Relaxed structures from a DFT study of Si at the Σ5 (001) twist grain boundary in fcc Cu

They can include metastable forms and reference structures, such as a clean host or a free molecule. Learned potentials proposed many of the starting structures, and made any amorphous part.

A periodic cell (Cu149Si), relaxed in r2SCAN with the first 20 atoms held:
150
Lattice="5.6536 5.6536 0 -5.6536 5.6536 0 -2.8221 -0.5261 27.4167" pbc="T T T"
Cu 0.778 2.521 0.184
Cu -0.217 4.824 0.183
Cu -3.695 6.005 0.18
Cu 1.959 6.004 0.18
Cu -1.391 6.999 0.187
Cu 4.263 6.999 0.187
Cu 0.778 8.175 0.184
Cu -0.217 10.479 0.183
Cu -1.39 2.632 25.441
Cu -3.695 3.625 25.447
Cu -5.87 4.803 25.442
Cu -0.216 4.804 25.442
Cu -4.876 7.107 25.445
Cu 0.778 7.106 25.445
Cu -1.39 8.286 25.441
Cu -3.695 9.279 25.447
Cu -2.543 0.307 25.665
Cu -2.543 5.96 25.665
Cu -5.37 3.142 27.379
Cu 0.284 3.142 27.379
Cu -0.873 3.125 1.922
Cu -4.215 4.236 1.92
Cu 1.439 4.236 1.92
Cu -1.987 5.353 1.923
Cu 3.666 5.353 1.921
Cu -3.099 7.662 1.922
Cu 2.554 7.662 1.921
Cu -0.872 8.778 1.922
Cu 0.285 0.854 1.985
Cu 0.285 6.508 1.984
Cu -1.419 1.427 3.726
Cu 0.851 2.565 3.727
Cu -2.543 3.688 3.737
Cu 3.112 3.689 3.736
Cu -0.28 4.811 3.725
Cu -3.664 5.949 3.727
Cu 1.99 5.949 3.726
Cu -1.418 7.082 3.727
Cu 0.852 8.219 3.726
Cu -0.281 10.464 3.725
Cu 0.285 0.867 5.511
Cu -0.845 3.13 5.52
Cu -4.237 4.264 5.52
Cu 1.417 4.264 5.52
Cu -1.971 5.39 5.52
Cu 3.681 5.391 5.522
Cu 0.286 6.521 5.509
Cu -3.106 7.653 5.519
Cu 2.546 7.653 5.522
Cu -0.842 8.783 5.521
Cu -1.406 1.442 7.306
Cu 0.851 2.572 7.303
Cu -2.54 3.706 7.309
Cu -0.277 4.832 7.315
Cu -3.67 5.967 7.307
Cu 1.979 5.964 7.307
Cu -1.405 7.089 7.308
Cu 0.851 8.226 7.306
Cu -2.536 9.354 7.305
Cu -0.273 10.489 7.317
Cu -3.104 2.016 9.088
Cu -0.842 3.138 9.103
Cu -4.229 4.275 9.102
Cu 1.426 4.267 9.098
Cu -1.977 5.405 9.102
Cu 3.674 5.408 9.082
Cu -5.359 6.55 9.101
Cu 0.29 6.541 9.101
Cu -3.101 7.672 9.091
Cu -0.843 8.79 9.102
Cu -5.925 4.846 10.84
Cu -1.425 1.473 10.907
Cu 0.887 2.579 10.917
Cu -2.54 3.686 10.905
Cu -0.265 4.847 10.85
Cu -3.657 5.994 10.899
Cu 1.99 6.008 10.896
Cu -1.442 7.121 10.899
Cu 0.875 8.227 10.906
Cu -2.555 9.352 10.922
Cu -4.231 4.334 12.647
Cu -1.949 5.336 12.638
Si 3.723 5.371 12.569
Cu -5.445 6.507 12.648
Cu -0.8 8.852 12.645
Cu -0.728 3.196 12.663
Cu 1.448 4.415 12.691
Cu 0.174 6.55 12.652
Cu -3.098 2.003 12.856
Cu -3.135 7.628 12.875
Cu -5.964 4.812 14.564
Cu -0.29 4.819 14.592
Cu 3.026 5.912 14.714
Cu -1.444 2.481 14.803
Cu -3.63 3.642 14.805
Cu 2.01 3.607 14.834
Cu -2.634 5.941 14.802
Cu -4.795 7.119 14.823
Cu 0.869 7.128 14.811
Cu -1.44 8.096 14.795
Cu -0.862 0.813 16.531
Cu -1.97 4.243 16.538
Cu -4.284 5.351 16.538
Cu 1.391 5.355 16.529
Cu -0.846 6.465 16.544
Cu 0.257 8.782 16.532
Cu -1.968 9.893 16.532
Cu -3.113 1.956 16.582
Cu 0.255 3.124 16.55
Cu -3.11 7.617 16.611
Cu -1.418 2.542 18.336
Cu -3.686 3.672 18.33
Cu 1.969 3.679 18.336
Cu -5.947 4.8 18.345
Cu -0.288 4.801 18.347
Cu -2.552 5.92 18.338
Cu 3.102 5.924 18.335
Cu -4.826 7.061 18.335
Cu 0.833 7.064 18.331
Cu -1.41 8.197 18.34
Cu -0.857 0.851 20.123
Cu -3.119 1.98 20.114
Cu -5.374 3.111 20.133
Cu 0.277 3.111 20.133
Cu -1.984 4.239 20.124
Cu -4.247 5.369 20.121
Cu 1.407 5.374 20.123
Cu -0.855 6.504 20.124
Cu -3.118 7.633 20.113
Cu -1.984 9.894 20.124
Cu -2.55 0.291 21.902
Cu -1.427 2.549 21.911
Cu -3.67 3.681 21.912
Cu -5.941 4.82 21.912
Cu -0.287 4.821 21.911
Cu -2.551 5.944 21.9
Cu -4.808 7.066 21.91
Cu 0.845 7.068 21.911
Cu -1.426 8.203 21.91
Cu -3.67 9.335 21.91
Cu -5.372 3.122 23.647
Cu 0.282 3.122 23.647
Cu -3.103 1.967 23.712
Cu -1.991 4.278 23.708
Cu -4.217 5.394 23.711
Cu 1.436 5.394 23.711
Cu -6.528 6.505 23.709
Cu -0.875 6.506 23.708
Cu -3.102 7.622 23.71
Cu -1.991 9.931 23.709

A slab (Cu149Si), relaxed in r2SCAN with the first 20 atoms held:
150
Lattice="5.6536 5.6536 0 -5.6536 5.6536 0 0 0 38.16" pbc="T T F"
Cu 0.785 1.468 17.111
Cu -1.386 2.646 17.111
Cu 1.963 3.638 17.111
Cu -0.207 4.817 17.111
Cu 0.785 7.121 17.111
Cu -1.386 8.3 17.111
Cu 1.963 9.292 17.111
Cu -0.207 10.47 17.111
Cu -2.538 5.969 17.332
Cu 3.116 5.969 17.332
Cu 0.289 3.142 19.046
Cu 0.289 8.796 19.046
Cu -3.035 4.294 19.266
Cu 2.619 4.294 19.266
Cu -0.863 5.473 19.266
Cu 4.791 5.473 19.266
Cu -4.213 6.466 19.266
Cu 1.441 6.465 19.266
Cu -2.042 7.644 19.266
Cu 3.612 7.644 19.266
Cu 0.792 1.488 6.466
Si -1.407 2.577 6.53
Cu -3.607 3.668 6.467
Cu 2.014 3.749 6.478
Cu -0.317 4.774 6.468
Cu -2.576 5.999 6.478
Cu 3.154 6.036 6.468
Cu 0.824 7.061 6.478
Cu -1.408 8.231 6.482
Cu -0.241 10.464 6.478
Cu -0.84 0.877 8.244
Cu 0.295 3.145 8.245
Cu -1.975 4.279 8.244
Cu 3.683 4.283 8.206
Cu -4.235 5.405 8.203
Cu 1.419 5.405 8.205
Cu -0.845 6.527 8.206
Cu -3.111 7.67 8.205
Cu 2.543 7.665 8.245
Cu 0.295 8.793 8.205
Cu 0.865 1.439 10.016
Cu -1.407 2.579 10.017
Cu -3.682 3.717 10.016
Cu 1.988 3.704 10.013
Cu -0.267 4.851 10.015
Cu -2.535 5.974 10.011
Cu 3.106 5.958 10.014
Cu 0.849 7.105 10.013
Cu -1.407 8.232 10.001
Cu -0.28 10.488 10.013
Cu -0.844 0.882 11.791
Cu 0.288 3.141 11.801
Cu -1.971 4.275 11.791
Cu 3.682 4.27 11.801
Cu -4.235 5.403 11.801
Cu 1.419 5.403 11.801
Cu -0.842 6.541 11.801
Cu -3.102 7.665 11.801
Cu 2.548 7.667 11.791
Cu 0.285 8.797 11.811
Cu 0.852 1.439 13.583
Cu -1.416 2.577 13.587
Cu -3.659 3.708 13.583
Cu 1.989 3.708 13.583
Cu -0.279 4.845 13.582
Cu -2.538 5.967 13.573
Cu 3.117 5.972 13.573
Cu 0.858 7.093 13.582
Cu -1.416 8.231 13.587
Cu -0.277 10.503 13.583
Cu 0.288 3.143 15.319
Cu 0.289 8.796 15.316
Cu -0.867 0.872 15.383
Cu -1.983 4.298 15.383
Cu 3.67 4.299 15.379
Cu -4.209 5.414 15.382
Cu 1.444 5.413 15.381
Cu -0.866 6.525 15.378
Cu -3.094 7.64 15.379
Cu 2.559 7.639 15.383
Cu -0.267 1.47 21.001
Cu 1.96 2.586 21.001
Cu -1.383 3.697 21.001
Cu -4.809 4.813 21.001
Cu 0.844 4.813 21.001
Cu -0.267 7.123 21
Cu 1.96 8.239 21.001
Cu -1.383 9.351 21
Cu -2.539 5.968 21.064
Cu 3.115 5.968 21.064
Cu -1.972 2.018 22.802
Cu 0.289 3.141 22.812
Cu -3.104 4.264 22.802
Cu 2.549 4.263 22.802
Cu -0.834 5.402 22.802
Cu 4.819 5.401 22.802
Cu -4.243 6.534 22.802
Cu 1.411 6.534 22.802
Cu -1.972 7.672 22.801
Cu 0.288 8.794 22.811
Cu -0.278 1.444 24.593
Cu 1.985 2.574 24.593
Cu -1.408 3.707 24.593
Cu -4.799 4.836 24.592
Cu 0.855 4.837 24.592
Cu -2.538 5.968 24.582
Cu 3.115 5.967 24.582
Cu -0.279 7.098 24.593
Cu 1.984 8.227 24.593
Cu -1.408 9.36 24.593
Cu -1.975 2.008 26.378
Cu 0.288 3.14 26.379
Cu -3.103 4.272 26.378
Cu 2.551 4.272 26.378
Cu -0.843 5.402 26.378
Cu 4.81 5.403 26.378
Cu -4.234 6.531 26.378
Cu 1.42 6.531 26.378
Cu -1.975 7.662 26.379
Cu 0.289 8.794 26.38
Cu -0.278 1.443 28.17
Cu 1.984 2.574 28.17
Cu -1.408 3.705 28.17
Cu -4.8 4.836 28.17
Cu 0.854 4.836 28.17
Cu -2.539 5.966 28.172
Cu 3.115 5.967 28.171
Cu -0.277 7.096 28.17
Cu 1.985 8.228 28.17
Cu -1.408 9.359 28.17
Cu -1.973 2.009 29.969
Cu 0.288 3.139 29.968
Cu -3.104 4.27 29.969
Cu 2.549 4.27 29.968
Cu -0.842 5.4 29.969
Cu 4.811 5.401 29.968
Cu -4.235 6.532 29.968
Cu 1.419 6.532 29.969
Cu -1.973 7.662 29.968
Cu 0.288 8.793 29.968
Cu -0.277 1.443 31.703
Cu 1.984 2.574 31.703
Cu -1.408 3.705 31.703
Cu -4.801 4.835 31.703
Cu 0.853 4.835 31.703
Cu -2.539 5.966 31.702
Cu 3.115 5.966 31.703
Cu -0.277 7.097 31.703
Cu 1.984 8.227 31.703
Cu -1.408 9.358 31.703

A slab (Cu149Si), relaxed in r2SCAN with the first 20 atoms held:
150
Lattice="5.6536 5.6536 0 -5.6536 5.6536 0 0 0 38.16" pbc="T T F"
Cu 0.785 1.468 17.111
Cu -1.386 2.646 17.111
Cu 1.963 3.638 17.111
Cu -0.207 4.817 17.111
Cu 0.785 7.121 17.111
Cu -1.386 8.3 17.111
Cu 1.963 9.292 17.111
Cu -0.207 10.47 17.111
Cu -2.538 5.969 17.332
Cu 3.116 5.969 17.332
Cu 0.289 3.142 19.046
Cu 0.289 8.796 19.046
Cu -3.035 4.294 19.266
Cu 2.619 4.294 19.266
Cu -0.863 5.473 19.266
Cu 4.791 5.473 19.266
Cu -4.213 6.466 19.266
Cu 1.441 6.465 19.266
Cu -2.042 7.644 19.266
Cu 3.612 7.644 19.266
Cu 0.855 1.446 6.489
Cu -1.407 2.577 6.489
Cu -3.668 3.708 6.488
Cu 1.986 3.708 6.489
Cu -0.277 4.839 6.489
Cu -2.538 5.969 6.488
Cu 3.116 5.969 6.489
Cu 0.855 7.1 6.489
Cu -1.407 8.23 6.489
Cu -0.277 10.492 6.489
Cu -0.841 0.881 8.22
Cu 0.289 3.142 8.22
Cu -1.972 4.272 8.22
Cu 3.682 4.273 8.22
Cu -4.234 5.403 8.22
Cu 1.42 5.403 8.22
Cu -0.842 6.535 8.22
Cu -3.103 7.665 8.22
Cu 2.55 7.666 8.22
Cu 0.289 8.796 8.22
Cu 0.854 1.447 10.014
Cu -1.406 2.578 10.014
Cu -3.669 3.707 10.013
Cu 1.985 3.707 10.014
Cu -0.276 4.838 10.014
Cu -2.538 5.969 10.012
Cu 3.116 5.969 10.012
Cu 0.854 7.101 10.014
Cu -1.406 8.231 10.014
Cu -0.275 10.491 10.014
Cu -0.842 0.882 11.797
Cu 0.289 3.142 11.807
Cu -1.971 4.273 11.797
Cu 3.683 4.273 11.797
Cu -4.234 5.402 11.797
Cu 1.42 5.402 11.797
Cu -0.842 6.536 11.797
Cu -3.105 7.665 11.797
Cu 2.549 7.665 11.797
Cu 0.289 8.796 11.807
Cu 0.855 1.438 13.583
Cu -1.415 2.577 13.583
Cu -3.66 3.708 13.583
Cu 1.993 3.708 13.582
Cu -0.277 4.846 13.583
Cu -2.538 5.969 13.573
Cu 3.116 5.969 13.573
Cu 0.854 7.092 13.583
Cu -1.415 8.23 13.583
Cu -0.277 10.5 13.583
Cu 0.289 3.142 15.318
Cu 0.289 8.796 15.318
Cu -0.867 0.871 15.381
Cu -1.982 4.298 15.381
Cu 3.671 4.298 15.381
Cu -4.208 5.413 15.381
Cu 1.445 5.413 15.381
Cu -0.867 6.525 15.381
Cu -3.094 7.64 15.381
Cu 2.56 7.64 15.381
Cu -0.267 1.471 21.001
Cu 1.96 2.587 21.002
Cu -1.383 3.699 21.001
Cu -4.809 4.813 21.001
Cu 0.845 4.813 21.001
Cu -0.267 7.125 21
Cu 1.961 8.24 21.002
Cu -1.384 9.352 21.001
Cu -2.539 5.969 21.064
Cu 3.116 5.968 21.065
Cu -1.971 2.019 22.805
Cu 0.29 3.143 22.814
Cu -3.104 4.265 22.803
Cu 2.55 4.265 22.809
Cu -0.833 5.404 22.804
Cu 4.819 5.402 22.804
Cu -4.243 6.535 22.804
Cu 1.412 6.534 22.804
Cu -1.973 7.674 22.804
Cu 0.288 8.794 22.814
Cu -0.278 1.446 24.599
Cu 1.981 2.573 24.599
Cu -1.406 3.709 24.592
Cu -4.799 4.839 24.592
Cu 0.855 4.842 24.599
Cu -2.537 5.97 24.582
Cu 3.119 5.972 24.589
Cu -0.278 7.1 24.598
Cu 1.984 8.228 24.592
Cu -1.406 9.359 24.599
Cu -1.974 2.015 26.386
Cu 0.282 3.146 26.385
Cu -3.102 4.274 26.366
Cu 2.552 4.274 26.375
Cu -0.847 5.405 26.385
Cu 4.817 5.401 26.383
Cu -4.233 6.53 26.385
Cu 1.424 6.54 26.383
Cu -1.977 7.658 26.383
Cu 0.293 8.796 26.387
Cu -0.276 1.446 28.167
Cu 1.988 2.582 28.164
Cu -1.414 3.713 28.193
Cu -4.792 4.833 28.192
Cu 0.857 4.837 28.164
Cu -2.544 5.965 28.194
Cu 3.113 5.964 28.165
Cu -0.276 7.1 28.169
Cu 1.991 8.236 28.193
Cu -1.41 9.363 28.165
Cu -1.966 2.006 29.962
Cu 0.311 3.14 29.969
Si -3.104 4.272 29.979
Cu 2.55 4.273 29.972
Cu -0.839 5.411 29.961
Cu 4.79 5.406 29.969
Cu -4.24 6.541 29.963
Cu 1.415 6.511 29.968
Cu -1.968 7.69 29.968
Cu 0.286 8.79 29.96
Cu -0.276 1.446 31.703
Cu 1.985 2.578 31.712
Cu -1.406 3.713 31.673
Cu -4.801 4.833 31.673
Cu 0.853 4.838 31.711
Cu -2.544 5.973 31.673
Cu 3.116 5.969 31.711
Cu -0.277 7.1 31.701
Cu 1.991 8.226 31.672
Cu -1.406 9.362 31.711

A slab (Cu150Si), relaxed in r2SCAN with the first 20 atoms held:
151
Lattice="5.6536 5.6536 0 -5.6536 5.6536 0 0 0 38.16" pbc="T T F"
Cu 0.785 1.468 17.111
Cu -1.386 2.646 17.111
Cu 1.963 3.638 17.111
Cu -0.207 4.817 17.111
Cu 0.785 7.121 17.111
Cu -1.386 8.3 17.111
Cu 1.963 9.292 17.111
Cu -0.207 10.47 17.111
Cu -2.538 5.969 17.332
Cu 3.116 5.969 17.332
Cu 0.289 3.142 19.046
Cu 0.289 8.796 19.046
Cu -3.035 4.294 19.266
Cu 2.619 4.294 19.266
Cu -0.863 5.473 19.266
Cu 4.791 5.473 19.266
Cu -4.213 6.466 19.266
Cu 1.441 6.465 19.266
Cu -2.042 7.644 19.266
Cu 3.612 7.644 19.266
Si 0.29 3.143 5.131
Cu 0.865 1.359 6.432
Cu -1.495 2.569 6.431
Cu 2.075 3.717 6.431
Cu -0.286 4.927 6.431
Cu -3.695 3.737 6.497
Cu -2.537 5.97 6.492
Cu 3.117 5.97 6.494
Cu 0.884 7.128 6.497
Cu -1.379 8.202 6.497
Cu -0.304 10.465 6.497
Cu -0.842 0.891 8.215
Cu 0.29 3.143 8.2
Cu -1.963 4.276 8.215
Cu 3.687 4.269 8.233
Cu -4.238 5.4 8.233
Cu 1.422 5.395 8.215
Cu -0.836 6.54 8.233
Cu -3.111 7.664 8.215
Cu 2.546 7.671 8.233
Cu 0.29 8.797 8.235
Cu 0.851 1.449 10.01
Cu -1.405 2.582 10.01
Cu -3.664 3.702 10.021
Cu 1.984 3.704 10.01
Cu -0.272 4.837 10.01
Cu -2.537 5.97 10.009
Cu 3.116 5.97 10.009
Cu 0.848 7.097 10.021
Cu -1.41 8.238 10.021
Cu -0.269 10.497 10.021
Cu -0.843 0.883 11.796
Cu 0.29 3.143 11.801
Cu -1.97 4.275 11.796
Cu 3.683 4.278 11.803
Cu -4.228 5.403 11.803
Cu 1.422 5.403 11.796
Cu -0.846 6.536 11.803
Cu -3.105 7.664 11.796
Cu 2.55 7.661 11.803
Cu 0.289 8.796 11.808
Cu 0.855 1.44 13.581
Cu -1.414 2.578 13.58
Cu -3.659 3.707 13.585
Cu 1.992 3.707 13.58
Cu -0.276 4.845 13.581
Cu -2.538 5.969 13.58
Cu 3.116 5.97 13.579
Cu 0.854 7.091 13.585
Cu -1.416 8.231 13.585
Cu -0.275 10.502 13.585
Cu 0.289 3.143 15.318
Cu 0.289 8.796 15.317
Cu -0.865 0.873 15.38
Cu -1.981 4.297 15.381
Cu 3.671 4.298 15.381
Cu -4.209 5.414 15.381
Cu 1.443 5.412 15.38
Cu -0.867 6.525 15.382
Cu -3.095 7.642 15.381
Cu 2.56 7.64 15.381
Cu -0.266 1.471 21
Cu 1.96 2.586 21.001
Cu -1.382 3.698 21
Cu -4.809 4.814 21.002
Cu 0.845 4.813 21
Cu -0.267 7.124 21.002
Cu 1.961 8.24 21.002
Cu -1.382 9.351 21.002
Cu -2.538 5.969 21.064
Cu 3.116 5.969 21.063
Cu -1.971 2.019 22.802
Cu 0.289 3.142 22.813
Cu -3.103 4.265 22.803
Cu 2.55 4.265 22.802
Cu -0.833 5.402 22.802
Cu 4.82 5.403 22.803
Cu -4.241 6.535 22.802
Cu 1.413 6.534 22.803
Cu -1.971 7.672 22.803
Cu 0.29 8.796 22.814
Cu -0.277 1.446 24.594
Cu 1.986 2.575 24.594
Cu -1.406 3.708 24.594
Cu -4.797 4.838 24.593
Cu 0.856 4.838 24.594
Cu -2.537 5.969 24.584
Cu 3.117 5.969 24.584
Cu -0.277 7.099 24.593
Cu 1.986 8.229 24.593
Cu -1.406 9.362 24.593
Cu -1.972 2.01 26.379
Cu 0.29 3.142 26.381
Cu -3.101 4.273 26.38
Cu 2.553 4.273 26.38
Cu -0.842 5.404 26.379
Cu 4.812 5.404 26.38
Cu -4.232 6.533 26.379
Cu 1.422 6.533 26.38
Cu -1.972 7.664 26.38
Cu 0.29 8.795 26.381
Cu -0.275 1.445 28.171
Cu 1.987 2.576 28.172
Cu -1.406 3.707 28.172
Cu -4.798 4.838 28.171
Cu 0.856 4.838 28.171
Cu -2.536 5.968 28.173
Cu 3.117 5.969 28.173
Cu -0.275 7.099 28.171
Cu 1.987 8.23 28.171
Cu -1.406 9.361 28.171
Cu -1.97 2.011 29.97
Cu 0.29 3.142 29.97
Cu -3.102 4.272 29.97
Cu 2.552 4.272 29.97
Cu -0.84 5.403 29.97
Cu 4.814 5.403 29.97
Cu -4.233 6.534 29.97
Cu 1.421 6.534 29.97
Cu -1.97 7.665 29.97
Cu 0.291 8.795 29.969
Cu -0.275 1.446 31.705
Cu 1.987 2.577 31.705
Cu -1.405 3.707 31.705
Cu -4.798 4.837 31.704
Cu 0.856 4.838 31.705
Cu -2.536 5.969 31.704
Cu 3.117 5.969 31.705
Cu -0.274 7.099 31.704
Cu 1.987 8.23 31.705
Cu -1.405 9.361 31.705
